Relaxed crystal structures

Y15MoO18(O2)7 (Cm), relaxed in r2SCAN:
{"group": "Cm", "cell": {"a": 12.64, "b": 15.125, "c": 8.349, "beta": 129.62}, "sites": [["Y", "2a", 0, 0, 0], ["Y", "2a", 0.0296, 0, 0.5996], ["Y", "2a", 0.4843, 0, 0.9899], ["Y", "4b", 0.006, 0.2504, 0.0042], ["Y", "4b", 0.0356, 0.2508, 0.6068], ["Y", "4b", 0.2495, 0.1238, 0.5036], ["Y", "4b", 0.2552, 0.3762, 0.5041], ["Y", "4b", 0.2819, 0.3719, 0.1009], ["Y", "4b", 0.2845, 0.1154, 0.0994], ["Mo", "2a", 0.5535, 0, 0.6061], ["O", "2a", 0.078, 0, 0.3701], ["O", "2a", 0.1416, 0, 0.9348], ["O", "2a", 0.3493, 0, 0.6518], ["O", "2a", 0.3996, 0, 0.1411], ["O", "2a", 0.6265, 0, 0.483], ["O", "2a", 0.643, 0, 0.8959], ["O", "2a", 0.8763, 0, 0.6496], ["O", "2a", 0.9259, 0, 0.2031], ["O", "4b", 0.0918, 0.2525, 0.3835], ["O", "4b", 0.1242, 0.3809, 0.1539], ["O", "4b", 0.1286, 0.1249, 0.1626], ["O", "4b", 0.1618, 0.2488, 0.9524], ["O", "4b", 0.1877, 0.1274, 0.7157], ["O", "4b", 0.1985, 0.3685, 0.732], ["O", "4b", 0.3386, 0.1361, 0.8757], ["O", "4b", 0.3501, 0.3722, 0.8905], ["O", "4b", 0.3736, 0.2481, 0.6458], ["O", "4b", 0.4129, 0.3732, 0.447], ["O", "4b", 0.4349, 0.1045, 0.4773], ["O", "4b", 0.4394, 0.2447, 0.2233]]}

Y15CoO16(O2)8 (Cm), relaxed in r2SCAN:
{"group": "Cm", "cell": {"a": 12.457, "b": 15.164, "c": 8.342, "beta": 129.55}, "sites": [["Y", "2a", 0, 0, 0], ["Y", "2a", 0.0298, 0, 0.6037], ["Y", "2a", 0.4919, 0, 0.9857], ["Y", "4b", 0.0009, 0.251, 0.0008], ["Y", "4b", 0.034, 0.2516, 0.6085], ["Y", "4b", 0.247, 0.3768, 0.5012], ["Y", "4b", 0.2476, 0.1255, 0.4989], ["Y", "4b", 0.2803, 0.3741, 0.0984], ["Y", "4b", 0.2881, 0.1213, 0.1161], ["Co", "2a", 0.5153, 0, 0.6141], ["O", "2a", 0.0831, 0, 0.3777], ["O", "2a", 0.1612, 0, 0.9498], ["O", "2a", 0.3605, 0, 0.6463], ["O", "2a", 0.4439, 0, 0.2137], ["O", "2a", 0.5817, 0, 0.4211], ["O", "2a", 0.6438, 0, 0.9053], ["O", "2a", 0.8697, 0, 0.6542], ["O", "2a", 0.9302, 0, 0.2067], ["O", "4b", 0.0904, 0.2516, 0.3839], ["O", "4b", 0.12, 0.3805, 0.1525], ["O", "4b", 0.1248, 0.1252, 0.1592], ["O", "4b", 0.1627, 0.2486, 0.9555], ["O", "4b", 0.1871, 0.1255, 0.7139], ["O", "4b", 0.201, 0.3678, 0.7309], ["O", "4b", 0.3396, 0.125, 0.8862], ["O", "4b", 0.3535, 0.3712, 0.897], ["O", "4b", 0.3697, 0.2491, 0.6511], ["O", "4b", 0.4107, 0.3741, 0.4478], ["O", "4b", 0.422, 0.1135, 0.468], ["O", "4b", 0.4371, 0.2469, 0.2195]]}

Y15CoO16(O2)8 (Cm), relaxed in PBE0:
{"group": "Cm", "cell": {"a": 12.437, "b": 15.006, "c": 8.394, "beta": 129.43}, "sites": [["Y", "2a", 0, 0, 0], ["Y", "2a", 0.0324, 0, 0.6098], ["Y", "2a", 0.4925, 0, 0.988], ["Y", "4b", 0.0009, 0.251, 0.0006], ["Y", "4b", 0.0369, 0.2517, 0.615], ["Y", "4b", 0.2474, 0.1256, 0.499], ["Y", "4b", 0.2472, 0.3767, 0.501], ["Y", "4b", 0.2829, 0.3739, 0.1039], ["Y", "4b", 0.2906, 0.1213, 0.1222], ["Co", "2a", 0.5145, 0, 0.6178], ["O", "2a", 0.0823, 0, 0.3816], ["O", "2a", 0.1625, 0, 0.9529], ["O", "2a", 0.3628, 0, 0.6512], ["O", "2a", 0.4477, 0, 0.2188], ["O", "2a", 0.5826, 0, 0.4228], ["O", "2a", 0.6437, 0, 0.9053], ["O", "2a", 0.8719, 0, 0.6583], ["O", "2a", 0.9338, 0, 0.2092], ["O", "4b", 0.0899, 0.2517, 0.3882], ["O", "4b", 0.1219, 0.3803, 0.1557], ["O", "4b", 0.1266, 0.1253, 0.1634], ["O", "4b", 0.1637, 0.2483, 0.9577], ["O", "4b", 0.1906, 0.1253, 0.7164], ["O", "4b", 0.205, 0.3664, 0.733], ["O", "4b", 0.3387, 0.1248, 0.8902], ["O", "4b", 0.3533, 0.371, 0.9012], ["O", "4b", 0.3718, 0.2489, 0.6552], ["O", "4b", 0.4114, 0.3741, 0.4495], ["O", "4b", 0.4224, 0.113, 0.4706], ["O", "4b", 0.4407, 0.2467, 0.222]]}

Y15VO16(O2)8 (Cm), relaxed in r2SCAN:
{"group": "Cm", "cell": {"a": 12.307, "b": 14.838, "c": 8.557, "beta": 129.01}, "sites": [["Y", "2a", 0, 0, 0], ["Y", "2a", 0.0424, 0, 0.626], ["Y", "2a", 0.4998, 0, 0.9936], ["Y", "4b", 0.0014, 0.2502, 0.002], ["Y", "4b", 0.0442, 0.2524, 0.6283], ["Y", "4b", 0.2493, 0.3761, 0.5032], ["Y", "4b", 0.2538, 0.1233, 0.503], ["Y", "4b", 0.2922, 0.3751, 0.1247], ["Y", "4b", 0.2975, 0.1223, 0.1332], ["V", "2a", 0.5442, 0, 0.6356], ["O", "2a", 0.0957, 0, 0.4037], ["O", "2a", 0.1681, 0, 0.9606], ["O", "2a", 0.3819, 0, 0.6668], ["O", "2a", 0.452, 0, 0.2224], ["O", "2a", 0.589, 0, 0.4234], ["O", "2a", 0.6616, 0, 0.9415], ["O", "2a", 0.8765, 0, 0.6668], ["O", "2a", 0.9474, 0, 0.2233], ["O", "4b", 0.0971, 0.2498, 0.405], ["O", "4b", 0.1263, 0.377, 0.168], ["O", "4b", 0.1279, 0.1252, 0.1692], ["O", "4b", 0.1693, 0.2494, 0.9625], ["O", "4b", 0.1932, 0.3809, 0.7232], ["O", "4b", 0.1979, 0.1254, 0.7222], ["O", "4b", 0.3435, 0.3759, 0.9006], ["O", "4b", 0.3458, 0.1245, 0.9039], ["O", "4b", 0.3761, 0.2492, 0.6664], ["O", "4b", 0.4176, 0.374, 0.4604], ["O", "4b", 0.4267, 0.1143, 0.472], ["O", "4b", 0.448, 0.2489, 0.2267]]}

Y15VO16(O2)8 (Cm), no spin, relaxed in r2SCAN:
{"group": "Cm", "cell": {"a": 12.668, "b": 15.252, "c": 8.278, "beta": 129.89}, "sites": [["Y", "2a", 0, 0, 0], ["Y", "2a", 0.0225, 0, 0.59], ["Y", "2a", 0.482, 0, 0.9877], ["Y", "4b", 0.0064, 0.2505, 0.0062], ["Y", "4b", 0.0344, 0.2498, 0.6046], ["Y", "4b", 0.2469, 0.1246, 0.5037], ["Y", "4b", 0.2534, 0.3751, 0.5069], ["Y", "4b", 0.277, 0.3713, 0.0914], ["Y", "4b", 0.283, 0.1146, 0.0975], ["V", "2a", 0.5244, 0, 0.5914], ["O", "2a", 0.0699, 0, 0.3594], ["O", "2a", 0.1408, 0, 0.9307], ["O", "2a", 0.3434, 0, 0.644], ["O", "2a", 0.4089, 0, 0.1595], ["O", "2a", 0.6303, 0, 0.5414], ["O", "2a", 0.6319, 0, 0.8724], ["O", "2a", 0.8682, 0, 0.6404], ["O", "2a", 0.9168, 0, 0.1947], ["O", "4b", 0.086, 0.2523, 0.3733], ["O", "4b", 0.1228, 0.3832, 0.1522], ["O", "4b", 0.1312, 0.1234, 0.1636], ["O", "4b", 0.1586, 0.2477, 0.9551], ["O", "4b", 0.1857, 0.1268, 0.7162], ["O", "4b", 0.2163, 0.3477, 0.7457], ["O", "4b", 0.3379, 0.1339, 0.8744], ["O", "4b", 0.3628, 0.3692, 0.9007], ["O", "4b", 0.3714, 0.2473, 0.6406], ["O", "4b", 0.4115, 0.3726, 0.4455], ["O", "4b", 0.4328, 0.1023, 0.4816], ["O", "4b", 0.4329, 0.2432, 0.2219]]}

Y15FeO16(O2)8 (Cm), relaxed in r2SCAN:
{"group": "Cm", "cell": {"a": 12.43, "b": 15.124, "c": 8.372, "beta": 129.46}, "sites": [["Y", "2a", 0, 0, 0], ["Y", "2a", 0.0316, 0, 0.6066], ["Y", "2a", 0.4944, 0, 0.9873], ["Y", "4b", 0.0011, 0.2507, 0.0014], ["Y", "4b", 0.0356, 0.2513, 0.6113], ["Y", "4b", 0.2478, 0.3764, 0.502], ["Y", "4b", 0.2488, 0.125, 0.4999], ["Y", "4b", 0.2812, 0.3752, 0.1017], ["Y", "4b", 0.2891, 0.1218, 0.1172], ["Fe", "2a", 0.5202, 0, 0.612], ["O", "2a", 0.0868, 0, 0.3831], ["O", "2a", 0.1624, 0, 0.9513], ["O", "2a", 0.3649, 0, 0.6489], ["O", "2a", 0.4446, 0, 0.2145], ["O", "2a", 0.5826, 0, 0.4211], ["O", "2a", 0.6486, 0, 0.9178], ["O", "2a", 0.8707, 0, 0.6562], ["O", "2a", 0.9344, 0, 0.211], ["O", "4b", 0.092, 0.2511, 0.3879], ["O", "4b", 0.1205, 0.3793, 0.156], ["O", "4b", 0.1255, 0.1252, 0.1608], ["O", "4b", 0.1638, 0.2488, 0.9562], ["O", "4b", 0.1888, 0.1254, 0.7153], ["O", "4b", 0.1983, 0.3712, 0.7287], ["O", "4b", 0.3409, 0.1248, 0.8884], ["O", "4b", 0.3511, 0.3722, 0.8963], ["O", "4b", 0.3709, 0.249, 0.6536], ["O", "4b", 0.4116, 0.3743, 0.4497], ["O", "4b", 0.4238, 0.1141, 0.469], ["O", "4b", 0.4391, 0.2475, 0.221]]}

Y15FeO16(O2)8 (Cm), relaxed in PBE0:
{"group": "Cm", "cell": {"a": 12.368, "b": 14.855, "c": 8.502, "beta": 129.18}, "sites": [["Y", "2a", 0, 0, 0], ["Y", "2a", 0.0385, 0, 0.6208], ["Y", "2a", 0.4967, 0, 0.9918], ["Y", "4b", 0.0013, 0.2506, 0.0016], ["Y", "4b", 0.0423, 0.2517, 0.6254], ["Y", "4b", 0.2486, 0.3763, 0.5024], ["Y", "4b", 0.2497, 0.1247, 0.5011], ["Y", "4b", 0.2881, 0.3751, 0.1161], ["Y", "4b", 0.2951, 0.1221, 0.1304], ["Fe", "2a", 0.5253, 0, 0.6233], ["O", "2a", 0.0888, 0, 0.395], ["O", "2a", 0.166, 0, 0.9586], ["O", "2a", 0.3711, 0, 0.6597], ["O", "2a", 0.4516, 0, 0.2236], ["O", "2a", 0.5853, 0, 0.4249], ["O", "2a", 0.6526, 0, 0.9255], ["O", "2a", 0.8752, 0, 0.6645], ["O", "2a", 0.9427, 0, 0.2177], ["O", "4b", 0.093, 0.2509, 0.399], ["O", "4b", 0.1247, 0.3786, 0.1638], ["O", "4b", 0.1288, 0.1253, 0.169], ["O", "4b", 0.1671, 0.2487, 0.9616], ["O", "4b", 0.1959, 0.1252, 0.7212], ["O", "4b", 0.2028, 0.3721, 0.7302], ["O", "4b", 0.3419, 0.1246, 0.8992], ["O", "4b", 0.3497, 0.3727, 0.9042], ["O", "4b", 0.375, 0.249, 0.6628], ["O", "4b", 0.4148, 0.3742, 0.4558], ["O", "4b", 0.4259, 0.1139, 0.4745], ["O", "4b", 0.4461, 0.2478, 0.2254]]}

Y15MnO16(O2)8 (Cm), relaxed in r2SCAN:
{"group": "Cm", "cell": {"a": 12.43, "b": 15.25, "c": 8.308, "beta": 129.36}, "sites": [["Y", "2a", 0, 0, 0], ["Y", "2a", 0.0286, 0, 0.6013], ["Y", "2a", 0.4993, 0, 0.988], ["Y", "4b", 0.0017, 0.251, 0.0032], ["Y", "4b", 0.0342, 0.2508, 0.6086], ["Y", "4b", 0.2479, 0.1265, 0.498], ["Y", "4b", 0.2492, 0.3755, 0.5063], ["Y", "4b", 0.2788, 0.3766, 0.0975], ["Y", "4b", 0.2853, 0.1228, 0.1088], ["Mn", "2a", 0.4966, 0, 0.5787], ["O", "2a", 0.0913, 0, 0.3846], ["O", "2a", 0.1608, 0, 0.949], ["O", "2a", 0.3707, 0, 0.6398], ["O", "2a", 0.4444, 0, 0.2177], ["O", "2a", 0.5765, 0, 0.4327], ["O", "2a", 0.6544, 0, 0.9318], ["O", "2a", 0.8679, 0, 0.6526], ["O", "2a", 0.938, 0, 0.2168], ["O", "4b", 0.0912, 0.2509, 0.3848], ["O", "4b", 0.1196, 0.3795, 0.1586], ["O", "4b", 0.1244, 0.1252, 0.158], ["O", "4b", 0.1629, 0.2493, 0.9563], ["O", "4b", 0.1886, 0.1248, 0.7161], ["O", "4b", 0.201, 0.3672, 0.7332], ["O", "4b", 0.342, 0.1225, 0.8837], ["O", "4b", 0.354, 0.3714, 0.897], ["O", "4b", 0.3697, 0.249, 0.6524], ["O", "4b", 0.4119, 0.3743, 0.451], ["O", "4b", 0.42, 0.1182, 0.4632], ["O", "4b", 0.4378, 0.2476, 0.2199]]}

Y15CrO16(O2)8 (Cm), relaxed in r2SCAN:
{"group": "Cm", "cell": {"a": 12.402, "b": 14.722, "c": 8.621, "beta": 129.34}, "sites": [["Y", "2a", 0, 0, 0], ["Y", "2a", 0.0445, 0, 0.6283], ["Y", "2a", 0.4917, 0, 0.9857], ["Y", "4b", 0.0424, 0.2544, 0.6287], ["Y", "4b", 0.2494, 0.1225, 0.5031], ["Y", "4b", 0.25, 0.3752, 0.4985], ["Y", "4b", 0.2879, 0.3762, 0.1217], ["Y", "4b", 0.2969, 0.1226, 0.1373], ["Y", "4b", 0.4989, 0.2495, 0.0004], ["Cr", "2a", 0.5671, 0, 0.6305], ["O", "2a", 0.0856, 0, 0.3954], ["O", "2a", 0.1675, 0, 0.9616], ["O", "2a", 0.3472, 0, 0.6684], ["O", "2a", 0.4487, 0, 0.2169], ["O", "2a", 0.5858, 0, 0.4154], ["O", "2a", 0.6493, 0, 0.9265], ["O", "2a", 0.8764, 0, 0.6658], ["O", "2a", 0.9388, 0, 0.2121], ["O", "4b", 0.0943, 0.2511, 0.4059], ["O", "4b", 0.1242, 0.3773, 0.1658], ["O", "4b", 0.1276, 0.1258, 0.1698], ["O", "4b", 0.1663, 0.2502, 0.9609], ["O", "4b", 0.1944, 0.1291, 0.7226], ["O", "4b", 0.1945, 0.3841, 0.7183], ["O", "4b", 0.3406, 0.1279, 0.9068], ["O", "4b", 0.3418, 0.3775, 0.9003], ["O", "4b", 0.375, 0.2491, 0.6654], ["O", "4b", 0.4155, 0.3735, 0.4576], ["O", "4b", 0.43, 0.1079, 0.4812], ["O", "4b", 0.4461, 0.2489, 0.226]]}

Y15RuO16(O2)8 (Cm), relaxed in r2SCAN:
{"group": "Cm", "cell": {"a": 12.342, "b": 14.881, "c": 8.608, "beta": 128.92}, "sites": [["Y", "2a", 0, 0, 0], ["Y", "2a", 0.0435, 0, 0.6282], ["Y", "2a", 0.4998, 0, 0.9975], ["Y", "4b", 0.0013, 0.2503, 0.0013], ["Y", "4b", 0.0451, 0.251, 0.6309], ["Y", "4b", 0.2498, 0.3758, 0.5019], ["Y", "4b", 0.2508, 0.125, 0.5007], ["Y", "4b", 0.2945, 0.3745, 0.1288], ["Y", "4b", 0.296, 0.1234, 0.1315], ["Ru", "2a", 0.5424, 0, 0.6364], ["O", "2a", 0.0953, 0, 0.4046], ["O", "2a", 0.1678, 0, 0.9608], ["O", "2a", 0.374, 0, 0.6669], ["O", "2a", 0.4496, 0, 0.2191], ["O", "2a", 0.5895, 0, 0.4128], ["O", "2a", 0.6673, 0, 0.9562], ["O", "2a", 0.8762, 0, 0.6673], ["O", "2a", 0.948, 0, 0.2237], ["O", "4b", 0.0963, 0.2503, 0.4061], ["O", "4b", 0.1265, 0.3764, 0.1684], ["O", "4b", 0.1275, 0.1251, 0.1694], ["O", "4b", 0.1695, 0.2495, 0.9635], ["O", "4b", 0.1986, 0.1253, 0.7235], ["O", "4b", 0.1999, 0.3761, 0.7268], ["O", "4b", 0.3456, 0.125, 0.9049], ["O", "4b", 0.3475, 0.3744, 0.9065], ["O", "4b", 0.3763, 0.2498, 0.6676], ["O", "4b", 0.4186, 0.3744, 0.4618], ["O", "4b", 0.4221, 0.1216, 0.4662], ["O", "4b", 0.4491, 0.2491, 0.2254]]}

Y15TiO16(O2)8 (Cm), relaxed in r2SCAN:
{"group": "Cm", "cell": {"a": 12.323, "b": 14.845, "c": 8.56, "beta": 128.97}, "sites": [["Y", "2a", 0, 0, 0], ["Y", "2a", 0.0422, 0, 0.6256], ["Y", "2a", 0.4992, 0, 0.9936], ["Y", "4b", 0.0013, 0.2503, 0.0011], ["Y", "4b", 0.0441, 0.2526, 0.6278], ["Y", "4b", 0.2491, 0.3764, 0.5022], ["Y", "4b", 0.2524, 0.124, 0.5019], ["Y", "4b", 0.2926, 0.3748, 0.1247], ["Y", "4b", 0.2967, 0.1225, 0.1318], ["Ti", "2a", 0.54, 0, 0.6352], ["O", "2a", 0.0949, 0, 0.4026], ["O", "2a", 0.1677, 0, 0.96], ["O", "2a", 0.3783, 0, 0.6645], ["O", "2a", 0.4507, 0, 0.2201], ["O", "2a", 0.5888, 0, 0.4193], ["O", "2a", 0.6626, 0, 0.941], ["O", "2a", 0.8766, 0, 0.6667], ["O", "2a", 0.9469, 0, 0.2227], ["O", "4b", 0.0966, 0.2504, 0.4044], ["O", "4b", 0.1261, 0.3773, 0.1666], ["O", "4b", 0.1279, 0.1253, 0.169], ["O", "4b", 0.169, 0.2494, 0.9616], ["O", "4b", 0.1959, 0.3806, 0.7241], ["O", "4b", 0.1973, 0.1256, 0.7218], ["O", "4b", 0.3452, 0.1247, 0.9027], ["O", "4b", 0.3457, 0.3749, 0.9032], ["O", "4b", 0.3759, 0.2493, 0.6657], ["O", "4b", 0.4177, 0.3739, 0.4599], ["O", "4b", 0.4252, 0.1149, 0.4705], ["O", "4b", 0.448, 0.2486, 0.226]]}

Y15WO18(O2)7 (Cm), relaxed in r2SCAN:
{"group": "Cm", "cell": {"a": 12.656, "b": 15.074, "c": 8.372, "beta": 129.65}, "sites": [["Y", "2a", 0, 0, 0], ["Y", "2a", 0.031, 0, 0.6017], ["Y", "2a", 0.4842, 0, 0.9902], ["Y", "4b", 0.0054, 0.2504, 0.0028], ["Y", "4b", 0.0352, 0.2512, 0.6065], ["Y", "4b", 0.249, 0.1237, 0.5036], ["Y", "4b", 0.2551, 0.3768, 0.5024], ["Y", "4b", 0.2822, 0.3721, 0.102], ["Y", "4b", 0.2847, 0.1156, 0.1], ["W", "2a", 0.5606, 0, 0.6095], ["O", "2a", 0.078, 0, 0.3708], ["O", "2a", 0.1415, 0, 0.9359], ["O", "2a", 0.3472, 0, 0.6536], ["O", "2a", 0.3971, 0, 0.1363], ["O", "2a", 0.6257, 0, 0.472], ["O", "2a", 0.6434, 0, 0.8973], ["O", "2a", 0.878, 0, 0.6514], ["O", "2a", 0.9264, 0, 0.203], ["O", "4b", 0.0924, 0.2529, 0.3855], ["O", "4b", 0.1241, 0.3804, 0.1532], ["O", "4b", 0.1284, 0.1254, 0.1627], ["O", "4b", 0.1617, 0.2492, 0.9508], ["O", "4b", 0.1874, 0.1278, 0.7152], ["O", "4b", 0.1949, 0.3725, 0.7284], ["O", "4b", 0.3378, 0.1371, 0.8758], ["O", "4b", 0.3475, 0.3734, 0.8881], ["O", "4b", 0.3739, 0.2481, 0.646], ["O", "4b", 0.4127, 0.3732, 0.4465], ["O", "4b", 0.4361, 0.1029, 0.4782], ["O", "4b", 0.4403, 0.2449, 0.2233]]}
